Relaxed structures from a DFT study of interstitial H in a stack of orthorhombic Hf0.5Zr0.5O2 between W(001) electrodes with 6.0 more O per nm²

They can include metastable forms and reference structures, such as a clean host or a free molecule. Learned potentials proposed many of the starting structures, and made any amorphous part.

A periodic cell (HHf30O136W78Zr30), relaxed in r2SCAN:
275
Lattice="11.3919 0 0 0.3881 11.6729 0 0.3466 0.543 26.3883" pbc="T T T"
W 9.301 4.956 0.001
W 6.721 6.883 0.038
W 4.099 8.75 0.043
W 8.522 9.46 0.028
W 9.97 0.417 0.139
W 3.014 1.544 0.093
W 0.462 3.217 0.069
W 2.323 5.948 0.072
W 7.064 4.585 1.54
W 1.937 8.219 1.543
W 7.764 0.093 1.59
W 0.778 0.975 1.569
W 5.217 1.999 1.568
W 9.594 2.707 1.599
W 2.655 3.766 1.581
W 11.435 5.416 1.59
W 4.492 6.481 1.573
W 8.916 7.212 1.564
W 6.319 9.154 1.552
W 10.712 9.881 1.561
W 3.795 10.984 1.57
W 6.698 6.852 3.145
W 9.974 0.532 3.212
W 3.023 1.493 3.192
W 7.415 2.347 3.18
W 0.427 3.226 3.2
W 4.859 4.178 3.152
W 9.24 5.006 3.167
W 2.27 5.958 3.175
W 11.048 7.638 3.151
W 4.135 8.681 3.163
W 8.539 9.521 3.166
W 1.607 10.517 3.156
W 5.975 11.368 3.163
H 0.6 9.097 3.739
W 4.482 6.401 4.639
W 0.809 1.022 4.727
W 5.232 1.915 4.735
W 9.613 2.788 4.738
W 2.644 3.705 4.671
W 7.046 4.58 4.7
W 11.443 5.475 4.72
W 8.877 7.279 4.693
W 1.944 8.184 4.676
W 6.332 9.097 4.686
W 10.717 10.019 4.72
W 3.791 10.913 4.679
W 7.777 0.106 4.762
W 9.944 0.632 6.349
W 3.054 1.426 6.334
W 4.839 4.165 6.303
W 9.222 5.021 6.289
W 2.264 5.945 6.283
W 6.65 6.816 6.257
W 11.078 7.738 6.28
W 4.112 8.634 6.303
W 8.583 9.556 6.32
W 1.616 10.451 6.298
W 5.974 11.276 6.321
W 7.395 2.342 6.354
W 0.447 3.288 6.358
W 4.44 6.425 7.644
W 2.675 3.71 7.673
W 3.78 10.8 7.749
W 0.767 0.983 7.804
W 8.748 7.22 7.806
W 1.743 8.058 7.788
W 6.406 9.062 7.783
W 10.823 10.109 7.763
W 5.376 1.857 7.918
W 7.11 4.631 7.888
W 11.3 5.726 7.932
W 9.682 2.956 7.95
W 8.14 11.522 8.125
O 6.17 0.713 9.309
O 8.382 3.859 9.349
O 9.861 6.381 9.29
O 11.814 11.428 9.342
O 1.688 1.763 9.502
O 2.762 4.24 9.512
O 4.229 6.689 9.548
O 7.761 7.822 9.523
O 10.593 9.068 9.455
O 5.506 9.256 9.518
O 8.858 1.028 9.557
O 6.326 5.208 9.746
O 3.363 10.627 9.691
O 1.773 8.194 9.798
O 4.887 2.838 9.855
O 10.662 2.985 9.861
O 0.629 5.551 9.917
O 8.232 10.476 9.972
Zr 3.682 8.508 10.441
Zr 8.12 5.889 10.462
Zr 10.174 10.819 10.535
Zr 1.072 3.661 10.592
Zr 4.435 4.867 10.585
Zr 11.328 7.415 10.553
Zr 2.118 11.849 10.754
Zr 8.904 2.471 10.919
Zr 7.021 9.156 10.955
Zr 5.255 1.293 11.073
O 7.095 1.89 11.871
O 8.247 4.335 11.94
O 9.79 6.489 11.881
O 3.677 6.681 11.905
O 10.614 9.044 11.927
O 6.229 11.127 11.9
O 0.607 11.19 11.937
O 1.245 1.931 12.018
O 2.878 4.116 11.969
O 5.179 8.779 11.963
O 3.423 0.518 12.065
O 7.295 7.266 12.11
O 2.783 9.647 12.197
O 9.247 0.368 12.263
O 5.594 5.038 12.408
O 1.075 7.372 12.432
O 0.466 4.655 12.469
O 10.054 2.724 12.626
O 8.154 9.702 12.626
O 4.879 2.475 12.747
Hf 2.139 5.773 13.139
Hf 5.361 6.982 13.147
Hf 4.56 10.412 13.143
Hf 9.968 4.726 13.208
Hf 9.166 8.036 13.203
Hf 0.932 9.346 13.153
Hf 7.844 11.686 13.207
Hf 11.085 1.09 13.276
Hf 2.908 2.423 13.269
Hf 6.628 3.506 13.26
O 7.265 1.736 14.43
O 3.666 6.544 14.448
O 5.173 8.738 14.419
O 0.675 11.034 14.449
O 6.061 11.245 14.42
O 1.21 1.869 14.532
O 2.764 4.057 14.525
O 8.157 4.251 14.481
O 9.68 6.381 14.466
O 10.585 8.861 14.47
O 3.388 10.493 14.843
O 6.108 6.113 14.913
O 7.902 8.113 14.926
O 1.645 8.449 14.929
O 9.953 1.125 15.014
O 3.647 1.429 14.979
O 10.585 3.821 15.044
O 1.016 5.81 14.963
O 8.521 10.833 14.994
O 5.546 3.508 15.086
Zr 5.546 1.453 15.729
Zr 3.506 8.435 15.733
Zr 6.832 9.669 15.709
Zr 8.884 2.693 15.755
Zr 1.059 3.801 15.813
Zr 4.39 5.023 15.788
Zr 7.963 6.114 15.756
Zr 11.346 7.325 15.765
Zr 10.403 10.771 15.783
Zr 2.375 11.99 15.802
O 7.355 1.93 17.007
O 8.245 4.442 17.031
O 9.78 6.62 17.019
O 3.78 6.796 17.041
O 5.312 8.952 16.995
O 10.71 9.103 17.021
O 0.813 11.305 17.007
O 6.201 11.44 16.985
O 1.363 2.127 17.088
O 2.887 4.299 17.107
O 2.862 9.503 17.431
O 3.15 0.399 17.546
O 4.911 2.427 17.524
O 10.063 2.739 17.528
O 0.435 4.814 17.544
O 5.596 5.083 17.519
O 7.337 7.121 17.514
O 1.131 7.395 17.513
O 8.031 9.732 17.466
O 9.797 11.777 17.549
Hf 7.887 11.741 18.248
Hf 11.135 1.18 18.303
Hf 3.038 2.426 18.35
Hf 6.638 3.493 18.264
Hf 9.924 4.753 18.292
Hf 5.456 7.072 18.316
Hf 9.055 8.163 18.28
Hf 0.993 9.424 18.26
Hf 4.61 10.484 18.274
Hf 2.147 5.832 18.368
O 7.264 1.739 19.548
O 10.582 8.905 19.541
O 0.7 11.07 19.516
O 6.122 11.214 19.526
O 1.245 1.864 19.647
O 8.157 4.223 19.564
O 9.647 6.416 19.565
O 3.683 6.513 19.624
O 5.15 8.735 19.552
O 2.703 4.037 19.684
O 9.976 1.182 20.027
O 5.459 3.503 19.969
O 10.63 3.817 20.009
O 6.12 6.133 20.046
O 7.899 8.176 20.019
O 1.663 8.452 19.958
O 3.424 10.48 20.007
O 8.549 10.806 19.99
O 3.718 1.431 20.052
O 0.989 5.827 20.097
Zr 5.607 1.441 20.798
Zr 8.922 2.712 20.843
Zr 11.316 7.393 20.819
Zr 10.4 10.814 20.772
Zr 4.429 4.959 20.912
Zr 7.958 6.159 20.87
Zr 3.478 8.477 20.866
Zr 6.872 9.708 20.877
Zr 2.431 12.004 20.853
Zr 1.013 3.793 20.989
O 0.839 11.256 22.042
O 8.274 4.486 22.142
O 9.826 6.668 22.149
O 5.32 9.008 22.135
O 10.701 9.196 22.118
O 6.251 11.494 22.099
O 7.429 1.98 22.193
O 3.778 6.833 22.232
O 1.429 2.103 22.298
O 2.921 4.328 22.333
O 4.997 2.599 22.402
O 10.32 2.915 22.42
O 1.233 7.602 22.436
O 5.751 5.167 22.496
O 2.872 9.57 22.547
O 8.151 9.847 22.529
O 9.83 11.99 22.473
O 0.492 5.017 22.633
O 7.38 7.292 22.571
O 3.655 12.113 22.571
Hf 11.108 1.176 23.233
Hf 2.146 6.065 23.345
Hf 0.967 9.574 23.325
Hf 3.255 2.39 23.38
Hf 6.665 3.544 23.392
Hf 9.949 4.83 23.363
Hf 5.531 7.1 23.376
Hf 9.14 8.239 23.437
Hf 4.628 10.501 23.434
Hf 7.926 11.797 23.402
O 9.353 6.379 24.641
O 10.841 8.771 24.615
O 6.274 11.026 24.601
O 0.95 11.316 24.581
O 5.138 3.778 24.727
O 8.292 3.887 24.693
O 5.019 8.616 24.666
O 3.651 5.954 24.82
O 4.125 1.284 24.907
O 6.986 1.663 24.862
O 10.221 1.795 24.874
O 9.114 11.03 24.859
O 2.081 2.977 25.001
O 6.331 6.204 25.024
O 1.451 7.214 25.007
O 11.023 4.521 25.086
O 7.97 8.623 25.078
O 3.271 10.308 25.057
W 5.199 4.855 26.293
W 6.286 12.042 26.294
W 7.775 2.899 26.37
W 11.555 8.165 26.385
W 1.908 10.933 26.384

A periodic cell (HHf30O136W78Zr30), relaxed in r2SCAN:
275
Lattice="11.3919 0 0 0.3881 11.6729 0 0.3466 0.543 26.3883" pbc="T T T"
W 9.31 4.961 0.01
W 6.731 6.888 0.043
W 11.198 7.614 0.003
W 4.101 8.759 0.044
W 8.518 9.467 0.036
W 9.943 0.416 0.129
W 2.994 1.526 0.105
W 0.454 3.207 0.081
W 2.321 5.95 0.07
W 2.679 3.763 1.54
W 7.066 4.595 1.544
W 1.923 8.241 1.546
W 7.749 0.091 1.593
W 0.751 0.941 1.576
W 5.21 1.998 1.573
W 9.572 2.701 1.596
W 11.427 5.427 1.591
W 4.499 6.497 1.566
W 8.929 7.227 1.579
W 6.315 9.161 1.554
W 10.712 9.886 1.572
W 3.772 10.974 1.587
H 1.81 4.277 3.133
W 6.703 6.86 3.148
W 9.953 0.521 3.213
W 3.006 1.479 3.2
W 7.401 2.35 3.181
W 0.352 3.159 3.208
W 4.864 4.186 3.154
W 9.24 5.014 3.173
W 2.301 6.054 3.178
W 11.093 7.722 3.173
W 4.131 8.689 3.165
W 8.531 9.527 3.17
W 1.543 10.443 3.174
W 5.96 11.371 3.168
W 4.49 6.415 4.642
W 0.793 1.002 4.732
W 5.222 1.917 4.739
W 9.59 2.78 4.747
W 2.653 3.696 4.692
W 7.043 4.584 4.706
W 11.43 5.491 4.721
W 8.883 7.287 4.694
W 1.913 8.22 4.675
W 6.327 9.102 4.688
W 10.736 9.993 4.705
W 3.771 10.911 4.685
W 7.766 0.104 4.765
W 9.936 0.621 6.344
W 3.044 1.423 6.343
W 4.839 4.171 6.308
W 9.221 5.024 6.292
W 2.258 5.958 6.278
W 6.652 6.823 6.261
W 11.079 7.747 6.278
W 4.104 8.641 6.3
W 8.584 9.557 6.314
W 1.598 10.443 6.3
W 5.965 11.275 6.324
W 7.386 2.342 6.357
W 0.437 3.286 6.358
W 4.429 6.433 7.64
W 2.667 3.72 7.666
W 0.759 0.989 7.808
W 8.752 7.225 7.807
W 1.742 8.061 7.792
W 6.403 9.067 7.785
W 10.811 10.104 7.767
W 3.772 10.801 7.751
W 5.367 1.861 7.92
W 7.11 4.635 7.889
W 11.306 5.719 7.932
W 9.676 2.95 7.95
W 8.135 11.523 8.122
O 6.166 0.715 9.307
O 9.862 6.377 9.288
O 11.805 11.424 9.345
O 8.379 3.859 9.351
O 1.682 1.754 9.505
O 2.758 4.232 9.511
O 4.22 6.687 9.547
O 7.765 7.821 9.528
O 10.582 9.063 9.455
O 5.504 9.249 9.518
O 8.852 1.03 9.553
O 6.324 5.212 9.747
O 3.361 10.623 9.693
O 1.768 8.197 9.804
O 4.884 2.839 9.859
O 10.66 2.98 9.861
O 0.629 5.548 9.916
O 8.226 10.476 9.972
Zr 3.678 8.505 10.443
Zr 8.12 5.888 10.462
Zr 10.167 10.818 10.537
Zr 1.07 3.657 10.592
Zr 4.432 4.867 10.582
Zr 11.325 7.412 10.552
Zr 2.114 11.842 10.756
Zr 8.902 2.471 10.918
Zr 7.019 9.153 10.957
Zr 5.253 1.292 11.072
O 7.094 1.888 11.872
O 8.245 4.333 11.941
O 9.789 6.487 11.88
O 3.675 6.681 11.906
O 10.613 9.041 11.927
O 6.227 11.126 11.902
O 0.604 11.187 11.941
O 1.244 1.928 12.019
O 2.877 4.115 11.968
O 5.177 8.778 11.964
O 3.421 0.516 12.065
O 7.294 7.265 12.113
O 2.781 9.649 12.199
O 9.245 0.369 12.262
O 5.592 5.037 12.407
O 1.073 7.37 12.434
O 0.465 4.653 12.469
O 10.053 2.723 12.626
O 8.156 9.702 12.625
O 4.878 2.474 12.749
Hf 2.139 5.771 13.139
Hf 5.36 6.981 13.147
Hf 4.559 10.411 13.144
Hf 9.967 4.724 13.208
Hf 9.165 8.034 13.203
Hf 0.931 9.343 13.154
Hf 7.843 11.686 13.207
Hf 11.085 1.089 13.277
Hf 2.907 2.422 13.269
Hf 6.626 3.505 13.26
O 7.265 1.736 14.43
O 3.666 6.543 14.448
O 5.173 8.737 14.419
O 6.061 11.244 14.422
O 1.21 1.868 14.533
O 2.764 4.056 14.526
O 8.157 4.25 14.481
O 9.68 6.38 14.466
O 10.585 8.86 14.47
O 0.675 11.033 14.45
O 3.389 10.493 14.846
O 6.108 6.112 14.913
O 7.902 8.113 14.927
O 1.646 8.448 14.932
O 9.953 1.124 15.015
O 3.648 1.428 14.981
O 10.586 3.82 15.044
O 1.017 5.809 14.964
O 8.521 10.832 14.994
O 5.547 3.508 15.087
Zr 5.546 1.453 15.73
Zr 3.507 8.434 15.734
Zr 6.833 9.668 15.71
Zr 8.885 2.692 15.756
Zr 1.059 3.8 15.815
Zr 4.39 5.022 15.788
Zr 7.964 6.113 15.757
Zr 11.347 7.324 15.766
Zr 10.404 10.771 15.784
Zr 2.377 11.99 15.804
O 7.356 1.929 17.008
O 8.246 4.442 17.031
O 9.781 6.619 17.02
O 3.78 6.795 17.042
O 5.314 8.951 16.995
O 10.711 9.102 17.021
O 0.815 11.304 17.009
O 6.202 11.44 16.987
O 1.364 2.127 17.09
O 2.889 4.299 17.11
O 2.864 9.502 17.433
O 3.152 0.399 17.548
O 4.913 2.426 17.527
O 10.065 2.739 17.528
O 0.437 4.814 17.545
O 5.597 5.083 17.519
O 7.339 7.121 17.515
O 1.132 7.395 17.515
O 8.032 9.732 17.467
O 9.799 11.776 17.551
Hf 7.888 11.741 18.25
Hf 11.138 1.179 18.304
Hf 6.639 3.493 18.266
Hf 9.925 4.753 18.292
Hf 5.457 7.072 18.316
Hf 9.056 8.162 18.281
Hf 0.994 9.423 18.261
Hf 4.613 10.483 18.275
Hf 3.039 2.425 18.353
Hf 2.148 5.832 18.37
O 7.267 1.739 19.549
O 10.585 8.906 19.541
O 0.703 11.07 19.517
O 6.126 11.212 19.529
O 1.248 1.862 19.649
O 8.16 4.222 19.565
O 9.649 6.416 19.567
O 3.686 6.511 19.624
O 5.152 8.734 19.552
O 2.705 4.036 19.688
O 9.979 1.182 20.028
O 5.462 3.504 19.971
O 10.634 3.817 20.007
O 6.123 6.133 20.045
O 7.903 8.177 20.022
O 1.666 8.451 19.959
O 3.428 10.481 20.01
O 8.552 10.806 19.994
O 3.722 1.43 20.055
O 0.992 5.827 20.101
Zr 5.611 1.441 20.801
Zr 8.927 2.713 20.842
Zr 11.317 7.393 20.819
Zr 10.404 10.816 20.773
Zr 4.431 4.96 20.914
Zr 7.959 6.16 20.872
Zr 3.481 8.477 20.866
Zr 6.878 9.709 20.882
Zr 2.437 12.005 20.855
Zr 1.013 3.793 20.994
O 0.843 11.255 22.041
O 8.279 4.485 22.142
O 5.324 9.008 22.135
O 10.703 9.195 22.118
O 6.257 11.495 22.101
O 7.435 1.978 22.193
O 9.831 6.666 22.152
O 3.78 6.833 22.231
O 1.436 2.103 22.299
O 2.926 4.326 22.34
O 5.001 2.599 22.405
O 10.328 2.917 22.416
O 1.235 7.603 22.437
O 5.758 5.172 22.494
O 2.875 9.57 22.549
O 8.157 9.85 22.539
O 9.836 11.991 22.476
O 0.495 5.015 22.639
O 7.384 7.297 22.572
O 3.659 12.115 22.58
Hf 11.116 1.179 23.231
Hf 2.149 6.066 23.346
Hf 0.968 9.573 23.322
Hf 3.261 2.389 23.388
Hf 6.672 3.547 23.387
Hf 9.951 4.83 23.369
Hf 5.533 7.105 23.378
Hf 9.145 8.237 23.439
Hf 4.633 10.499 23.436
Hf 7.932 11.801 23.407
O 9.358 6.382 24.647
O 10.846 8.774 24.618
O 6.28 11.03 24.602
O 0.949 11.314 24.58
O 5.149 3.789 24.723
O 8.29 3.89 24.693
O 5.018 8.625 24.663
O 3.658 5.965 24.818
O 4.146 1.293 24.921
O 6.987 1.668 24.86
O 10.242 1.812 24.87
O 9.131 11.059 24.878
O 2.071 2.957 25.007
O 6.343 6.219 25.023
O 1.444 7.202 25.009
O 11.023 4.521 25.095
O 7.979 8.633 25.082
O 3.276 10.322 25.058
W 5.204 4.86 26.287
W 6.265 12.047 26.294
W 7.759 2.897 26.369
W 1.903 10.948 26.38

A periodic cell (HHf30O136W78Zr30), relaxed in r2SCAN:
275
Lattice="11.3919 0 0 0.3881 11.6729 0 0.3466 0.543 26.3883" pbc="T T T"
W 9.304 4.958 0.006
W 6.726 6.883 0.039
W 11.195 7.618 -0.001
W 4.097 8.745 0.044
W 8.514 9.463 0.031
W 9.948 0.415 0.132
W 2.992 1.526 0.105
W 0.455 3.209 0.081
W 2.31 5.934 0.078
W 7.059 4.589 1.54
W 1.917 8.219 1.549
W 6.312 9.157 1.546
W 7.751 0.091 1.589
W 0.754 0.949 1.579
W 5.204 1.997 1.567
W 9.582 2.705 1.598
W 2.645 3.757 1.584
W 11.428 5.427 1.598
W 4.487 6.485 1.57
W 8.93 7.224 1.571
W 10.713 9.884 1.568
W 3.768 10.967 1.575
W 4.86 4.169 3.149
W 6.711 6.858 3.136
W 9.959 0.525 3.208
W 3.005 1.464 3.186
W 7.405 2.348 3.177
W 0.409 3.217 3.2
W 9.238 5.011 3.168
W 2.249 5.968 3.155
W 11.092 7.717 3.173
W 4.127 8.683 3.159
W 8.533 9.527 3.164
W 1.543 10.435 3.168
W 5.96 11.367 3.162
W 4.54 6.451 4.632
W 0.791 1.003 4.722
W 5.223 1.909 4.733
W 9.601 2.783 4.737
W 2.614 3.62 4.671
W 7.042 4.582 4.703
H 3.009 5.424 4.743
W 11.426 5.478 4.718
W 8.885 7.287 4.692
W 1.909 8.209 4.666
W 6.329 9.101 4.681
W 10.735 9.99 4.7
W 3.771 10.9 4.678
W 7.767 0.103 4.76
W 9.938 0.626 6.336
W 3.04 1.406 6.338
W 7.386 2.341 6.349
W 4.837 4.158 6.318
W 9.216 5.021 6.29
W 2.221 5.972 6.343
W 6.663 6.829 6.261
W 11.073 7.749 6.284
W 4.099 8.637 6.3
W 8.582 9.559 6.31
W 1.592 10.442 6.289
W 5.963 11.274 6.32
W 0.429 3.28 6.363
W 4.439 6.423 7.643
W 2.663 3.701 7.677
W 3.76 10.79 7.749
W 0.767 0.989 7.807
W 8.748 7.224 7.813
W 1.739 8.089 7.799
W 6.397 9.081 7.782
W 10.806 10.113 7.764
W 5.364 1.867 7.919
W 9.66 2.946 7.95
W 7.102 4.637 7.893
W 11.302 5.71 7.934
W 8.137 11.523 8.12
O 6.167 0.724 9.304
O 9.858 6.378 9.293
O 11.804 11.43 9.343
O 8.371 3.855 9.351
O 10.592 9.068 9.45
O 8.852 1.035 9.548
O 1.685 1.761 9.503
O 2.757 4.236 9.513
O 4.226 6.688 9.545
O 7.772 7.822 9.54
O 5.506 9.253 9.516
O 6.324 5.212 9.75
O 3.36 10.623 9.695
O 1.77 8.196 9.813
O 4.882 2.842 9.86
O 10.657 2.983 9.86
O 0.625 5.549 9.917
O 8.227 10.48 9.971
Zr 3.68 8.506 10.445
Zr 8.12 5.889 10.466
Zr 10.168 10.82 10.537
Zr 1.067 3.66 10.594
Zr 4.432 4.868 10.585
Zr 11.324 7.413 10.553
Zr 2.114 11.846 10.754
Zr 8.902 2.47 10.921
Zr 7.021 9.155 10.958
Zr 5.253 1.294 11.073
O 7.093 1.889 11.873
O 8.247 4.333 11.943
O 9.79 6.488 11.884
O 3.676 6.683 11.905
O 10.613 9.043 11.924
O 6.228 11.128 11.901
O 0.605 11.189 11.939
O 1.244 1.929 12.018
O 2.877 4.117 11.97
O 5.179 8.78 11.964
O 3.421 0.518 12.064
O 7.295 7.266 12.119
O 2.783 9.648 12.203
O 9.245 0.373 12.259
O 5.593 5.038 12.409
O 1.072 7.371 12.436
O 0.466 4.654 12.471
O 10.056 2.724 12.627
O 8.158 9.705 12.625
O 4.878 2.475 12.748
Hf 2.139 5.773 13.14
Hf 5.361 6.983 13.148
Hf 4.56 10.412 13.144
Hf 9.968 4.725 13.21
Hf 9.166 8.036 13.204
Hf 0.932 9.344 13.154
Hf 7.843 11.687 13.207
Hf 11.086 1.09 13.277
Hf 2.908 2.423 13.269
Hf 6.627 3.506 13.261
O 7.266 1.737 14.431
O 3.666 6.545 14.449
O 5.174 8.739 14.42
O 0.676 11.034 14.45
O 6.062 11.246 14.421
O 1.21 1.869 14.533
O 2.765 4.057 14.527
O 8.157 4.251 14.483
O 9.681 6.381 14.468
O 10.586 8.862 14.47
O 3.391 10.494 14.847
O 6.109 6.114 14.915
O 7.904 8.115 14.928
O 1.646 8.45 14.932
O 9.953 1.125 15.015
O 3.648 1.43 14.98
O 10.587 3.822 15.046
O 1.018 5.81 14.965
O 8.522 10.834 14.994
O 5.547 3.509 15.088
Zr 5.547 1.454 15.73
Zr 3.508 8.436 15.735
Zr 6.834 9.67 15.71
Zr 8.886 2.693 15.757
Zr 1.061 3.801 15.815
Zr 4.391 5.023 15.789
Zr 7.965 6.114 15.758
Zr 11.348 7.326 15.766
Zr 10.405 10.772 15.784
Zr 2.378 11.991 15.804
O 7.357 1.931 17.009
O 8.247 4.443 17.033
O 9.783 6.62 17.02
O 3.781 6.796 17.043
O 5.315 8.952 16.996
O 10.712 9.104 17.021
O 0.815 11.305 17.008
O 6.203 11.441 16.987
O 1.365 2.128 17.09
O 2.89 4.3 17.11
O 2.865 9.504 17.433
O 3.153 0.4 17.547
O 4.914 2.427 17.527
O 10.066 2.74 17.529
O 0.438 4.815 17.546
O 5.598 5.084 17.52
O 7.34 7.122 17.516
O 1.133 7.396 17.515
O 8.033 9.733 17.467
O 9.8 11.778 17.55
Hf 7.889 11.742 18.249
Hf 11.139 1.18 18.304
Hf 6.641 3.494 18.266
Hf 9.927 4.754 18.293
Hf 5.459 7.072 18.317
Hf 9.058 8.164 18.281
Hf 0.995 9.424 18.261
Hf 4.613 10.484 18.275
Hf 3.04 2.426 18.352
Hf 2.15 5.833 18.37
O 7.268 1.74 19.549
O 10.586 8.906 19.541
O 0.704 11.071 19.517
O 6.126 11.214 19.527
O 8.161 4.224 19.566
O 9.651 6.416 19.567
O 3.687 6.513 19.626
O 5.154 8.735 19.553
O 1.249 1.863 19.65
O 2.706 4.037 19.687
O 9.979 1.183 20.028
O 5.463 3.505 19.971
O 10.635 3.818 20.009
O 6.124 6.134 20.047
O 7.904 8.177 20.021
O 1.667 8.452 19.959
O 3.428 10.481 20.008
O 8.553 10.807 19.992
O 3.723 1.431 20.054
O 0.993 5.828 20.101
Zr 5.612 1.441 20.8
Zr 8.927 2.714 20.844
Zr 11.32 7.394 20.82
Zr 10.404 10.817 20.772
Zr 4.432 4.96 20.915
Zr 7.962 6.159 20.87
Zr 3.483 8.477 20.866
Zr 6.878 9.71 20.88
Zr 2.438 12.005 20.856
Zr 1.016 3.793 20.994
O 0.843 11.258 22.041
O 8.279 4.487 22.143
O 5.324 9.009 22.136
O 10.705 9.197 22.116
O 6.257 11.495 22.099
O 7.433 1.981 22.194
O 9.832 6.668 22.152
O 3.782 6.835 22.236
O 1.437 2.104 22.301
O 2.927 4.327 22.339
O 5.001 2.599 22.404
O 10.327 2.918 22.418
O 1.237 7.604 22.439
O 5.757 5.17 22.496
O 2.876 9.573 22.545
O 8.158 9.85 22.534
O 9.835 11.993 22.474
O 0.496 5.016 22.638
O 7.386 7.296 22.57
O 3.661 12.115 22.578
Hf 11.115 1.179 23.232
Hf 2.15 6.064 23.349
Hf 0.971 9.576 23.321
Hf 3.263 2.39 23.39
Hf 6.668 3.546 23.391
Hf 9.952 4.832 23.367
Hf 5.539 7.103 23.374
Hf 9.146 8.24 23.437
Hf 4.631 10.499 23.437
Hf 7.931 11.801 23.405
O 9.353 6.381 24.645
O 10.848 8.773 24.613
O 6.279 11.027 24.599
O 0.95 11.316 24.58
O 5.14 3.781 24.725
O 8.291 3.888 24.696
O 5.022 8.616 24.666
O 3.648 5.943 24.829
O 4.135 1.283 24.92
O 6.985 1.667 24.86
O 10.239 1.809 24.873
O 9.126 11.049 24.869
O 2.076 2.962 25.01
O 6.334 6.208 25.023
O 1.443 7.194 25.012
O 11.022 4.525 25.094
O 7.975 8.628 25.079
O 3.268 10.303 25.057
W 5.193 4.859 26.29
W 6.27 12.042 26.292
W 7.763 2.9 26.369
W 1.9 10.933 26.381
